Relaxed structures: CoRe on amorphous Al2O3

The learned potential PET-MAD made the oxide and the electrode by melting and quenching. DFT then relaxed the atoms toward forces of 0.1 eV/Å.

A periodic stack of oxide and electrode (Al58Co47O87Re47), relaxed in r2SCAN:
239
Lattice="10.5 0 0 0 10.5 0 0 0 27.6483" pbc="T T T"
O 8.364 2.692 0.15
O 0.308 7.006 0.264
O 8.294 8.618 0.29
Al 1.045 3.331 0.357
O 5.88 6.955 0.377
O 3.871 0.007 0.482
O 8.537 6.098 0.456
Al 7.941 10.441 0.474
O 2.839 2.837 0.63
Al 4.192 1.653 0.736
O 1.296 9.749 1.046
O 10.164 4.288 1.058
Al 4.635 5.971 1.137
Al 6.9 8.069 1.224
O 0.473 1.801 1.351
O 3.031 6.639 1.421
O 6.487 9.712 1.519
Al 9.979 5.965 1.636
Al 8.678 2.652 1.914
O 8.089 0.95 1.989
O 5.311 1.81 2.109
O 7.364 3.786 2.504
O 5.274 5.22 2.573
Al 1.598 9.861 2.75
Al 6.439 0.462 2.777
O 0.692 6.574 2.846
O 6.813 7.275 2.789
Al 2.376 6.863 3.02
Al 0.575 1.661 3.133
Al 7.242 5.501 3.083
O 8.974 5.907 3.248
O 9.772 2.854 3.339
Al 5.913 3.012 3.282
O 2.284 0.896 3.354
O 0.009 10.423 3.441
O 2.366 8.526 3.663
O 5.569 9.819 3.999
O 2.954 5.62 4.112
O 6.743 1.687 4.19
Al 6.237 8.146 4.208
Al 4.782 5.35 4.313
Al 10.194 6.6 4.342
O 4.738 3.566 4.508
O 6.699 5.167 4.759
Al 10.162 3.494 4.944
O 4.962 7.068 4.909
O 1.054 2.424 4.961
Al 2.25 1.18 5.136
O 0.136 8.132 5.146
O 7.642 8.402 5.141
Al 10.196 9.897 5.09
O 0.397 5.154 5.267
Al 2.068 8.649 5.514
Al 4.945 10.477 5.556
O 3.883 1.407 5.744
Al 2.169 5.373 5.705
O 8.875 0.317 5.821
Al 7.525 1.682 5.787
O 8.653 3.19 5.794
O 1.353 10.269 5.783
O 3.802 9.202 6.025
Al 7.418 4.433 6.196
Al 4.51 3.05 6.265
O 2.49 7.056 6.285
Al 7.727 9.551 6.408
O 6.438 0.276 6.47
O 3.398 4.445 6.535
Al 4.333 7.571 6.542
O 6.314 3.061 6.669
O 7.993 5.625 7.291
O 5.79 7.536 7.47
O 8.331 8.605 7.701
Al 7.413 7.12 8.048
Co 2.574 7.246 8.322
Co 3.757 4.687 8.547
Co 1.496 9.904 8.809
Co 3.992 2.126 8.91
Re 6.074 3.223 9.036
Co 8.298 4.942 9.161
Co 9.034 9.136 9.35
Co 1.963 3.205 9.478
Re 4.87 7.459 9.454
Re 0.484 7.824 9.526
Re 0.149 1.344 9.625
Re 4.48 10.3 9.554
Re 8.364 2.538 9.919
Re 1.92 5.622 9.867
Co 5.622 5.341 10.133
Co 10.377 3.832 10.219
Co 7.466 6.955 10.4
Re 2.823 8.549 10.445
Re 2.483 1.075 10.519
Re 6.628 9.276 10.456
Re 6.184 1.468 10.844
Re 9.702 6.053 10.813
Re 4.108 3.602 10.902
Co 0.331 9.831 10.871
Co 8.578 0.289 11.058
Re 7.425 4.296 11.365
Re 3.486 6.109 11.713
Co 1.735 4.021 11.753
Re 9.022 8.401 11.806
Co 1.102 7.609 11.926
Re 0.102 1.918 12.089
Re 4.405 10.132 12.084
Re 5.73 7.646 12.152
Re 7.942 1.961 12.727
Re 9.797 4.327 12.75
Co 7.816 6.257 12.674
Re 1.772 9.998 12.677
Co 6.925 10.1 12.74
Re 3.159 1.949 12.802
Co 5.58 2.981 12.765
Co 5.619 5.271 12.77
Co 3.262 8.124 13.178
Co 9.958 6.746 13.423
Co 3.585 4.218 13.531
Re 1.751 6.001 13.653
Re 9.348 10.467 13.66
Co 1.373 3.372 13.932
Co 7.543 4.135 13.86
Co 8.003 8.27 13.951
Re 5.42 1.081 14.195
Co 0.986 8.359 14.255
Re 5.432 8.744 14.431
Re 1.081 1.057 14.52
Co 9.57 2.807 14.671
Co 4.342 6.287 14.653
Re 6.722 6.319 14.851
Re 3.33 10.355 14.894
Co 10.454 4.979 15.149
Re 5.421 3.93 15.231
Co 3.253 2.468 15.348
Re 7.375 10.131 15.418
Re 7.466 2.151 15.483
Re 2.975 7.94 15.639
Re 9.241 7.139 15.702
Re 2.526 4.788 15.83
Co 8.146 4.873 16.147
Co 0.879 2.956 16.289
Co 0.232 9.13 16.34
Re 9.814 0.801 16.351
Co 1.061 6.766 16.355
Re 4.925 1.215 16.807
Re 5.674 7.962 16.81
Re 2.197 0.88 17.083
Co 9.118 3.01 17.165
Co 5.85 5.487 17.346
Co 6.685 3.258 17.437
Co 7.677 6.855 17.365
Co 8.236 9.167 17.373
Co 3.839 9.472 17.381
Re 4.204 3.667 17.474
Re 3.617 6.4 17.486
Re 10.407 4.979 17.621
Re 7.85 1.024 17.99
Re 1.721 8.678 18.085
Co 6.073 9.972 18.054
Re 9.903 7.557 18.223
Co 1.91 3.777 18.285
Re 0.377 1.91 18.459
Co 8.184 4.861 18.469
Co 10.082 10.104 18.499
Co 1.612 6.297 18.739
Co 3.537 1.784 18.916
Co 5.848 1.835 18.991
Co 1.864 0.116 19.336
Al 6.09 5.675 19.824
O 9.332 7.62 20.273
O 7.634 4.88 20.377
O 1.891 6.08 20.518
O 4.904 1.962 20.572
O 4.771 4.723 20.679
O 6.34 7.227 20.719
Al 0.416 7.026 20.917
Al 6.066 0.608 21.201
Al 7.904 8.098 21.207
Al 3.352 5.562 21.305
O 6.944 9.569 21.306
Al 8.771 4.706 21.627
Al 5.317 8.381 21.756
Al 5.303 3.303 21.891
O 10.268 5.548 21.871
O 3.783 7.226 21.944
O 4.63 10.094 21.977
O 6.672 1.936 22.31
O 0.948 8.074 22.259
O 2.51 4.591 22.588
O 8.615 7.764 22.876
O 4.18 2.387 23.047
O 8.636 3.754 22.979
O 5.591 4.631 23.083
Al 3.883 0.556 23.225
Al 0.858 5.058 23.216
Al 2.459 7.504 23.211
O 6.008 7.804 23.276
O 2.207 1.09 23.623
Al 7.724 2.48 23.643
Al 2.521 3.007 23.63
Al 5.378 6.188 23.784
Al 10.216 7.882 23.765
O 0.816 3.472 23.967
O 1.037 6.584 24.109
O 2.804 9.034 24.176
O 10.431 9.644 24.347
O 3.77 6.655 24.439
Al 7.502 7.865 24.358
O 9.07 1.653 24.592
Al 1.558 10.272 24.589
O 4.82 0.634 24.746
O 7.522 9.662 24.829
Al 4.87 2.419 24.946
O 6.612 2.654 25.004
O 6.578 6.434 25.148
Al 10.168 3.001 25.226
O 3.363 3.339 25.184
Al 9.066 10.476 25.216
O 9.126 7.59 25.339
Al 3.801 8.09 25.414
Al 6.026 10.212 25.683
O 9.459 4.432 25.821
O 5.205 8.771 26.029
O 1.692 10.485 26.316
O 0.592 2.325 26.581
Al 6.094 5.812 26.675
Al 6.81 2.574 26.838
O 2.694 7.937 26.79
O 6.831 0.709 26.908
O 4.946 2.521 26.942
Al 3.414 3.84 26.875
O 9.439 0.108 26.967
O 6.918 4.375 27.027
Al 9.279 7.416 27.081
O 1.879 4.807 27.178
O 4.439 5.244 27.174
Al 8.698 4.426 27.352
Al 0.502 0.728 27.521
Al 1.947 6.514 27.549
Al 2.604 9.573 27.528

A periodic stack of oxide and electrode (Al58Co47O87Re47), relaxed in r2SCAN:
239
Lattice="10.5 0 0 0 10.5 0 0 0 27.8134" pbc="T T T"
O 7.092 2.672 0.134
O 2.255 1.608 0.279
Al 8.227 1.394 0.614
O 6.831 7.681 0.574
Al 2.177 7.805 0.989
O 2.221 9.618 0.987
O 0.23 3.206 1.122
O 5.045 3.662 1.054
Al 6.864 4.297 1.072
Al 0.381 9.765 1.1
O 4.092 7.903 1.198
Al 1.404 4.656 1.312
O 0.4 8.118 1.725
Al 2.401 0.729 1.797
O 2.199 6.275 1.865
O 10.344 5.324 2.098
O 8.566 0.873 2.187
O 6.429 5.658 2.221
O 0.722 0.507 2.368
Al 9.632 3.743 2.363
O 7.887 3.799 2.431
Al 7.109 7.258 2.358
Al 4.073 3.227 2.477
O 2.529 4.009 2.554
Al 10.41 6.88 2.863
O 3.655 1.463 2.951
Al 4.317 8.06 2.971
O 8.681 7.266 3.208
O 6.047 8.395 3.219
Al 9.815 0.993 3.37
Al 2.499 5.531 3.592
O 9.94 2.751 3.778
O 4.992 3.926 3.818
Al 6.737 4.531 3.767
O 3.938 6.603 3.973
O 3.638 9.408 3.973
O 1.107 6.527 4.184
Al 4.192 0.718 4.618
O 9.683 10.484 4.721
O 6.737 6.075 4.789
O 6.001 0.34 4.916
O 7.348 3.188 4.939
Al 6.273 9.106 4.872
O 9.186 5.228 4.987
Al 8.418 6.833 5.037
O 2.406 4.185 5.079
Al 9.104 3.522 5.169
Al 5.118 6.452 5.412
Al 4.104 3.833 5.468
O 7.733 8.521 5.513
O 4.706 2.205 5.717
Al 3.387 8.895 5.747
Al 6.481 1.91 5.822
O 5.037 8.191 5.826
Al 0.845 6.737 5.92
O 9.902 7.686 5.871
Al 9.264 9.362 5.926
O 3.325 0.115 6.139
O 10.175 2.764 6.376
Al 1.303 3.608 6.431
O 4.661 5.146 6.388
O 2.242 7.755 6.447
O 0.844 5.262 6.918
O 7.536 2.001 7.264
O 2.458 2.575 7.284
O 9.331 10.324 7.394
Al 9.332 1.6 7.591
Al 3.375 1.034 7.747
Re 2.583 7.461 8.507
Re 0.749 5.582 8.93
Co 8.743 9.421 9.002
Co 9.806 7.286 9.13
Co 5.519 0.85 9.262
Re 7.347 2.858 9.264
Co 7.571 7.188 9.286
Re 2.261 3.03 9.369
Co 4.862 3.216 9.433
Re 5.11 7.226 9.387
Re 3.519 5.285 9.51
Re 3.402 9.413 9.621
Co 1.684 0.631 9.716
Re 10.226 2.831 9.686
Co 6.354 5.055 9.914
Re 6.483 9.291 9.909
Re 8.948 5.025 10.205
Co 7.793 0.83 10.345
Co 0.568 8.896 10.306
Re 3.868 1.302 10.812
Re 10.102 0.599 11
Re 1.311 4.719 11.24
Re 2.314 7.121 11.186
Co 10.208 6.858 11.339
Re 8.655 8.754 11.322
Co 8.534 2.805 11.434
Co 6.149 2.867 11.398
Co 1.455 2.169 11.527
Co 4.76 5.916 11.456
Co 6.828 7.054 11.529
Re 3.71 3.64 11.691
Re 4.734 8.502 11.714
Co 6.089 0.317 11.862
Re 2.221 9.914 11.987
Co 7.28 4.939 12.177
Re 9.619 4.658 12.752
Co 8.34 0.224 12.948
Co 3.168 5.485 13.141
Re 0.024 9.353 13.077
Co 0.951 6.427 13.237
Co 5.365 4.441 13.344
Re 6.786 8.789 13.278
Re 5.035 2.028 13.428
Re 2.638 1.512 13.465
Re 10.354 1.538 13.492
Co 5.298 6.866 13.483
Re 8.875 7.058 13.546
Co 4.337 10.156 13.468
Re 7.655 2.67 13.605
Re 2.963 7.942 13.669
Re 1.295 3.825 13.815
Co 6.478 0.398 14.436
Re 7.832 4.909 14.825
Co 2.299 9.941 14.84
Co 10.211 5.549 15.15
Co 8.43 9.225 15.125
Co 9.668 3.221 15.189
Co 6.917 7.217 15.242
Re 0.453 7.997 15.157
Co 8.572 1.102 15.309
Re 3.468 3.475 15.35
Co 5.939 3.28 15.36
Re 2.174 5.893 15.366
Re 4.947 8.757 15.363
Re 4.736 5.754 15.455
Co 1.439 1.803 15.579
Co 0.041 10.394 15.557
Re 4.052 0.97 15.822
Re 1.09 4 16.677
Re 8.966 7.236 16.676
Re 2.819 7.96 16.696
Re 6.386 0.714 16.806
Re 7.79 2.834 16.915
Co 6.684 5.15 16.916
Re 10.136 1.879 17.328
Co 0.763 6.442 17.254
Re 6.818 8.528 17.341
Re 2.179 10.471 17.323
Re 9.247 4.857 17.447
Re 8.889 10.231 17.435
Co 2.686 2.413 17.539
Re 4.987 3.327 17.548
Co 3.25 5.011 17.526
Co 0.382 8.768 17.526
Re 5 6.867 17.705
Co 4.448 9.522 17.686
Co 4.572 1.23 18.511
Co 7.44 6.455 18.567
Co 0.426 0.161 18.914
Co 7.881 1.569 18.904
Co 8.891 8.396 18.891
Co 6.495 10.17 18.927
Co 7.544 3.961 18.985
Co 5.426 4.999 19.126
Al 3.109 0.751 20.385
O 4.621 1.926 20.502
O 1.683 10.239 20.456
O 7.166 0.412 20.568
O 8.15 8.356 20.659
Al 9.005 2.628 21.004
O 4.874 4.604 20.963
O 10.197 3.86 21.132
O 9.761 0.956 21.197
O 2.293 2.257 21.184
Al 8.587 9.998 21.315
Al 5.698 0.871 21.421
Al 3.79 3.279 21.455
O 4.386 10.143 21.51
Al 1.184 3.494 21.843
Al 7.482 7.236 21.777
O 5.62 7.374 21.841
Al 0.626 10.456 21.781
O 2.502 4.639 22.14
O 7.341 5.463 22.154
Al 5.555 5.617 22.167
O 10.113 9.112 22.182
Al 4.613 8.71 22.49
O 8.385 2.774 22.818
O 6.113 1.568 22.942
O 8.058 10.22 23.008
O 4.087 3.085 23.297
Al 8.293 4.484 23.32
O 1.277 0.257 23.424
O 8.04 7.649 23.39
O 0.819 3.036 23.57
O 3.203 8.633 23.615
Al 3.324 4.628 23.69
Al 9.256 8.955 23.743
Al 7.769 1.287 23.789
O 4.859 5.56 23.831
O 5.585 9.052 23.959
O 9.679 5.163 24.204
Al 1.738 9.291 24.327
Al 0.545 1.526 24.424
Al 5.158 2.1 24.379
Al 6.972 8.26 24.662
O 0.281 8.408 24.722
O 9.424 0.946 24.832
Al 0.597 4.318 24.762
O 7.373 4.575 24.882
O 4.082 0.818 24.973
O 2.196 5.132 24.963
Al 4.174 9.515 25.01
O 6.654 1.3 25.277
Al 5.743 5.273 25.443
O 8.317 9.13 25.397
O 1.51 1.821 25.838
O 5.088 3.558 25.814
O 6.62 6.94 25.789
O 2.546 9.703 25.863
Al 8.834 4.87 25.97
O 10.23 3.773 26.22
Al 0.178 7.838 26.423
Al 9.081 10.48 26.402
Al 2.947 0.921 26.521
O 9.388 6.625 26.549
O 5.216 9.145 26.491
Al 6.078 0.245 26.618
Al 2.69 5.707 26.636
O 4.422 6.209 26.681
O 1.73 7.195 27.088
Al 7.765 6.875 27.16
O 10.228 9.322 27.284
O 4.727 1.152 27.364
Al 0.68 2.518 27.369
Al 5.385 2.767 27.387
O 7.578 0.044 27.462
O 9.764 1.31 27.483
O 2.041 4.395 27.523
O 7.616 5.134 27.458
Al 5.136 7.684 27.573

A periodic stack of oxide and electrode (Al58Co47O87Re47), relaxed in r2SCAN:
239
Lattice="10.5 0 0 0 10.5 0 0 0 27.8365" pbc="T T T"
O 8.462 8.57 0.116
O 0.712 0.945 0.303
O 6.189 0.289 0.351
O 8.387 2.134 0.474
O 5.888 7.634 0.502
Al 6.628 6.06 0.609
Al 6.784 9.113 0.701
Al 9.575 7.309 0.754
Al 9.921 1.709 1.187
Al 3.613 6.264 1.188
Al 2.249 1.582 1.302
O 5.131 5.201 1.307
O 8.193 6.424 1.55
Al 2.008 8.84 1.496
Al 7.242 1.161 1.726
O 0.571 7.705 1.729
O 3.336 2.847 2.045
O 2.338 5.374 2.089
O 3.41 7.857 2.143
O 6.188 2.421 2.247
O 2.339 10.494 2.241
O 0.75 2.354 2.334
Al 5 3.636 2.349
O 7.086 9.847 2.368
O 8.995 1.124 2.614
Al 1.165 6.321 3.056
Al 2.542 3.817 3.319
Al 8.295 6.149 3.261
O 10.011 5.75 3.461
Al 10.262 1.659 3.707
O 4.241 4.355 3.832
O 7.202 4.929 3.81
Al 2.359 0.425 3.967
Al 3.718 8.04 3.96
Al 7.002 9.163 3.967
O 8.172 7.764 4.089
O 1.821 7.592 4.173
O 5.563 8.164 4.224
O 1.543 4.842 4.378
O 0.626 0.27 4.463
O 2.61 2.106 4.481
O 3.459 9.741 4.675
O 9.886 2.945 4.784
Al 10.378 4.66 4.932
Al 4.294 5.066 5.414
O 3.934 6.8 5.356
O 7.12 10.335 5.387
O 5.266 2.322 5.507
Al 7.366 4.579 5.496
O 8.887 5.591 5.742
Al 8.722 7.365 5.736
Al 3.612 2.335 5.943
Al 5.545 7.413 5.907
Al 1.364 7.707 5.863
O 10.155 8.342 5.909
Al 6.698 1.547 5.969
Al 0.242 10.062 6.076
O 7.804 2.962 6.186
O 5.913 5.46 6.205
O 3.27 4.04 6.457
Al 3.52 9.799 6.516
Al 9.593 2.691 6.631
O 7.224 7.822 6.557
O 1.808 9.281 6.56
O 0.334 4.101 6.701
O 9.939 0.942 6.756
O 5.029 8.933 6.836
O 3.271 0.962 7.036
O 1.768 6.542 7.066
Al 6.742 9.555 7.236
Al 1.897 4.757 7.387
O 6.504 0.837 7.588
Co 6.097 5.292 8.336
Co 7.489 7.397 8.504
Co 9.901 0.888 8.688
Co 10.273 4.232 8.655
Re 2.221 7.441 9.007
Co 8.905 9.154 8.991
Re 2.881 0.672 9.14
Co 10.198 6.596 9.269
Co 4.054 5.125 9.355
Co 8.212 5.293 9.446
Re 6.477 1.342 9.451
Co 4.214 8.678 9.461
Co 1.481 2.693 9.599
Re 8.836 2.764 9.748
Co 1.744 5.227 9.677
Co 0.478 8.864 9.73
Re 4.235 2.744 9.842
Co 6.585 3.658 10.005
Re 5.975 6.77 10.238
Re 6.75 9.292 10.173
Co 0.793 0.53 10.395
Co 8.502 7.43 10.611
Co 4.715 0.308 10.726
Re 8.664 0.37 10.804
Co 3.57 6.739 11.042
Re 10.182 4.742 11.064
Re 2.589 9.375 11.165
Re 1.084 7.054 11.289
Co 2.675 1.517 11.429
Co 5.052 4.77 11.373
Re 2.503 3.935 11.494
Co 0.039 2.41 11.571
Re 7.593 5.39 11.843
Co 4.984 8.683 11.763
Co 10.01 9.029 11.924
Re 7.738 2.597 12.102
Re 5.03 2.365 12.271
Re 7.575 8.521 12.662
Co 6.345 0.25 12.83
Co 1.086 0.361 12.762
Co 5.669 6.615 12.775
Re 9.609 6.74 12.881
Re 3.777 0.154 13.227
Re 9.12 0.496 13.277
Re 3.754 4.981 13.422
Re 3.391 7.581 13.357
Co 6.204 4.267 13.489
Re 1.045 4.867 13.491
Re 8.948 4.157 13.75
Re 1.2 8.586 13.723
Co 0.072 2.353 13.84
Re 2.393 2.466 13.761
Co 5.525 8.63 14.095
Re 7.049 2.116 14.544
Re 7.43 6.625 14.54
Co 9.406 8.629 14.497
Co 4.696 2.539 14.719
Re 7.589 10.105 15.085
Co 5.227 0.237 15.199
Re 0.952 0.334 15.201
Co 2.188 6.377 15.174
Re 10.098 6.209 15.379
Re 4.812 6.398 15.406
Co 3.186 9.298 15.399
Re 9.235 2.02 15.938
Re 0.67 3.768 15.856
Re 3.37 4.148 15.922
Co 5.999 4.127 15.917
Re 3.089 1.314 16.082
Co 8.429 4.49 16.099
Re 0.828 8.268 16.413
Re 5.975 8.513 16.413
Re 8.513 8.023 16.669
Co 9.691 10.155 16.757
Re 6.557 1.414 17.047
Co 6.82 6.163 16.988
Re 3.338 7.624 17.222
Co 0.753 1.647 17.52
Co 1.987 10.049 17.464
Re 1.088 5.916 17.61
Re 4.506 10.16 17.576
Co 4.676 2.821 17.656
Co 9.844 3.717 17.901
Re 4.78 5.241 17.875
Re 2.144 3.675 17.98
Re 7.243 3.699 18.048
Co 7.56 9.779 18
Re 9.085 6 18.085
Re 8.735 1.475 18.297
Co 2.962 1.439 18.438
Co 5.422 7.584 18.509
Co 9.947 8.201 18.565
Co 3.081 6.242 19.084
Co 6.86 5.708 19.303
Al 8.364 9.883 20.338
O 9.519 0.815 20.498
O 10.21 8.924 20.512
Al 8.133 2.141 20.842
O 2.968 6.768 20.896
O 2.427 9.959 20.995
O 3.714 3.928 21.119
O 6.705 6.018 21.119
Al 0.567 10.48 21.142
O 7.218 0.57 21.204
O 4.588 1.35 21.171
O 1.309 1.772 21.221
O 6.819 3.354 21.176
O 5.121 8.854 21.231
Al 3.322 8.45 21.401
Al 5.134 3.058 21.539
O 7.953 8.508 21.55
Al 2.897 1.112 21.591
Al 9.559 7.716 21.649
Al 5.659 0.037 21.738
O 9.196 3.339 21.676
Al 6.407 7.639 21.714
Al 2.861 5.232 21.831
Al 7.866 4.748 21.933
O 9.26 5.988 21.881
Al 0.397 3.076 22.038
O 1.175 4.715 22.223
O 0.653 10.176 22.947
O 0.271 7.554 22.994
Al 0.042 5.795 23.115
O 3.057 8.193 23.131
O 2.927 1.271 23.349
O 5.215 3.001 23.329
O 3.613 5.521 23.414
O 5.935 7.482 23.42
O 5.399 0.084 23.462
O 7.493 4.993 23.634
O 0.394 2.502 23.71
Al 1.426 8.618 23.891
Al 1.338 0.899 24.093
Al 4.242 7.098 24.11
Al 4.469 1.589 24.217
Al 4.611 4.335 24.371
Al 6.844 6.325 24.499
O 10.383 5.19 24.757
Al 5.481 9.672 25.023
O 1.889 9.869 25.129
O 3.739 3.066 25.229
O 5.29 5.764 25.166
Al 0.179 3.376 25.265
O 1.739 7.272 25.294
O 4.318 8.344 25.449
O 8.235 6.979 25.45
O 4.71 0.615 25.718
O 7.004 9.389 25.697
O 1.195 1.678 25.787
O 9.973 9.62 26.04
O 9.144 3.58 26.126
Al 9.017 5.462 26.113
Al 8.506 8.725 26.128
Al 2.551 2.702 26.406
O 1.509 4.147 26.413
Al 2.818 8.223 26.373
Al 1.367 5.957 26.485
Al 0.915 10.4 26.627
O 6.096 2.746 26.83
Al 7.687 3.263 27.121
Al 5.148 1.379 27.233
O 7.546 5.076 27.26
O 10.234 6.264 27.257
O 2.814 6.642 27.451
O 2.063 9.247 27.612
O 3.33 1.734 27.661

A periodic stack of oxide and electrode (Al58Co47O87Re47), relaxed in r2SCAN:
239
Lattice="10.5 0 0 0 10.5 0 0 0 26.9557" pbc="T T T"
O 7.856 3.335 0.046
Al 4.746 5.414 0.385
Al 7.569 7.221 0.362
O 8.233 0.587 0.473
O 5.795 6.78 0.526
O 5.187 3.645 0.578
O 3.022 5.505 0.82
O 4.538 0.881 0.927
O 3.564 8.632 0.932
Al 1.92 7.675 1.041
O 0.481 6.402 1.147
O 6.852 8.914 1.198
Al 2.764 10.262 1.195
Al 0.719 2.183 1.324
Al 6.768 3.608 1.467
Al 5.148 8.25 1.679
O 1.221 9.254 1.744
O 1.502 3.613 1.833
O 2.101 1.229 1.943
O 8.454 7.247 1.972
Al 8.288 1.096 2.111
O 6.776 2.009 2.314
O 9.855 1.854 2.39
Al 1.988 5.244 2.393
Al 5.304 0.947 2.52
O 6.722 4.984 2.489
Al 9.975 6.512 2.611
O 2.3 6.997 2.707
Al 7.883 8.75 2.772
O 5.13 9.724 2.908
Al 2.697 2.644 3.033
O 4.896 7.132 3.133
O 8.111 10.384 3.297
O 3.275 4.339 3.351
Al 0.743 9.163 3.493
O 4.247 1.856 3.569
O 0.458 5.364 3.606
Al 6.445 6.242 3.748
O 9.947 7.915 3.76
Al 10.422 1.637 4.068
Al 3.323 7.509 4.11
O 6.993 8.101 4.178
O 1.527 2.279 4.326
O 2.273 8.992 4.284
O 10.497 10.442 4.476
Al 5.64 9.255 4.585
O 8.035 5.876 4.779
O 9.084 2.389 4.912
Al 3.956 4.751 4.942
O 5.985 0.425 5.095
O 5.624 5.301 5.092
O 2.779 6.079 5.21
Al 7.548 1.373 5.297
Al 4.782 1.845 5.327
Al 1.073 5.444 5.305
Al 9.098 7.25 5.301
O 6.433 2.787 5.407
O 4.278 8.569 5.463
Al 7.153 4.445 5.614
O 3.683 3.244 5.798
Al 2.779 9.559 5.921
O 3.25 0.814 6.043
Al 2.066 2.351 6.072
O 0.039 6.542 6.142
O 0.918 3.908 6.252
Al 10.012 10.233 6.288
O 9.244 8.585 6.429
Al 9.806 3.004 6.542
O 8.377 0.557 6.576
O 0.401 1.444 6.605
O 1.182 9.233 6.678
O 8.401 4.092 6.794
Al 0.179 7.858 7.417
Co 3.319 1.238 8.043
Co 7.188 0.809 8.192
Co 1.565 3.702 8.333
Co 8.248 3.143 8.429
Re 0.749 1.245 8.692
Co 5.126 9.484 8.706
Co 4.315 3.294 8.937
Co 6.402 7.436 9.095
Co 0.349 5.648 9.418
Re 3.986 7.388 9.515
Re 5.264 1.188 9.587
Re 5.625 5.148 9.634
Re 2.714 10.065 9.605
Co 8.11 5.239 9.723
Co 9.313 7.49 9.682
Re 7.487 9.622 9.718
Re 10.328 9.685 9.717
Co 8.842 1.199 9.835
Re 10.098 3.398 9.824
Re 2.701 5.056 9.906
Re 1.478 7.75 9.864
Re 2.328 2.471 10.354
Re 7.129 2.928 10.496
Re 5.405 8.777 11.122
Co 0.367 1.279 11.237
Re 7.546 7.289 11.264
Re 4.625 3.036 11.479
Co 9.497 5.602 11.539
Re 3.579 0.436 11.675
Re 4.394 5.96 11.701
Co 1.176 9.517 11.742
Re 1.373 6.235 11.816
Re 8.959 10.07 11.837
Re 6.358 0.654 11.903
Re 6.783 4.958 11.986
Co 0.436 3.658 12.077
Co 9.952 7.824 12.078
Re 3.149 8.199 12.221
Re 8.826 2.139 12.251
Co 2.681 4.244 12.392
Co 2.04 2.033 12.903
Co 7.081 9.024 13.039
Co 6.542 2.755 13.281
Co 8.82 4.212 13.323
Co 4.878 9.72 13.492
Re 0.179 0.451 13.633
Co 4.666 4.296 13.691
Re 8.338 6.672 13.678
Re 5.607 7.086 13.746
Co 2.5 10.181 13.713
Re 4.311 1.657 13.838
Co 1.093 8.028 13.906
Co 7.975 0.595 14
Re 0.392 5.452 14.05
Re 3.009 6.171 14.058
Re 9.233 8.976 14.368
Re 0.202 2.95 14.573
Co 6.754 4.865 14.605
Re 2.637 3.7 15.074
Re 3.555 8.46 15.099
Re 8.042 2.728 15.193
Re 6.596 9.192 15.362
Re 2.131 1.213 15.482
Co 8.938 4.979 15.536
Re 5.442 2.926 15.714
Co 10.018 7.156 15.91
Re 9.715 0.85 15.983
Re 4.792 5.625 16.023
Co 4.81 0.347 16.089
Re 7.344 6.788 16.141
Re 1.02 9.248 16.081
Co 7.23 0.782 16.334
Re 1.936 6.678 16.293
Co 0.429 4.89 16.644
Co 7.049 4.312 17.041
Re 8.736 9.148 16.961
Co 1.003 2.645 17.068
Re 5.047 8.144 17.17
Co 3.425 2.245 17.328
Co 2.651 4.48 17.275
Re 9.179 3.21 17.372
Co 1.978 0.377 17.627
Co 2.766 8.613 17.639
Co 8.9 5.721 17.706
Re 5.776 1.788 17.948
Co 4.864 4.149 17.953
Co 6.113 6.185 18.135
Co 3.687 6.408 18.099
Co 6.463 9.789 18.058
Co 10.283 0.243 18.207
Co 8.061 1.492 18.493
Re 4.139 0.07 18.567
Co 8.473 9.593 19.159
O 9.273 6.048 19.506
Co 4.87 8.45 19.479
O 0.037 0.706 20.067
O 2.961 0.319 20.347
Al 10.12 7.346 20.305
Al 1.325 10.1 20.334
O 7.887 1.711 20.442
O 1.082 8.354 20.436
Al 3.741 1.966 20.58
Al 9.053 4.791 20.675
O 8.829 8.523 20.754
Al 9.548 1.792 20.924
O 5.116 3.143 20.852
O 10.237 3.455 20.879
O 5.908 7.985 21.035
O 2.721 3.43 21.104
O 0.867 6.041 21.095
Al 6.751 2.741 21.252
O 7.595 4.232 21.443
Al 1.246 4.294 21.401
Al 2.086 7.326 21.598
Al 4.204 4.452 21.737
O 3.36 6.044 21.775
O 3.468 8.486 21.784
Al 7.411 8.475 21.783
O 9.154 5.867 22.122
Al 4.756 7.21 22.168
O 1.409 10.394 22.185
O 5.642 5.562 22.302
O 4.037 1.169 22.382
Al 3.171 10.127 22.368
O 9.358 1.119 22.627
Al 7.434 5.591 22.735
O 6.596 2.031 22.912
O 0.925 4.545 23.13
O 7.487 7.333 23.134
O 7.047 9.701 23.05
Al 0.05 6.132 23.162
O 1.181 7.538 23.264
Al 0.393 0.641 23.358
Al 7.741 0.769 23.399
Al 4.912 2.163 23.529
O 4.374 3.824 23.455
O 5.079 7.258 24.011
O 3.136 9.549 24.133
O 1.1 2.066 24.202
Al 5.166 5.363 24.182
Al 6.576 8.298 24.383
Al 0.375 3.686 24.544
O 6.953 4.991 24.457
O 9.746 5.892 24.696
Al 1.569 8.657 24.656
O 0.582 10.159 24.8
O 9.221 3.246 24.95
O 7.96 0.726 25.121
O 4.725 1.483 25.161
Al 4.142 10.254 25.401
Al 8.308 4.669 25.583
O 5.718 9.547 25.559
Al 1.427 1.164 25.71
O 4.165 5.155 25.652
O 7.775 8.275 25.824
O 0.984 4.685 25.918
O 1.319 7.633 26.129
Al 8.76 1.928 26.211
Al 0.005 6.233 26.315
O 2.642 0.072 26.387
O 2.708 2.715 26.385
Al 2.624 4.477 26.359
Al 7.306 9.926 26.417
O 0.079 1.748 26.717
Al 4.356 2.231 26.76
O 8.673 5.886 26.824
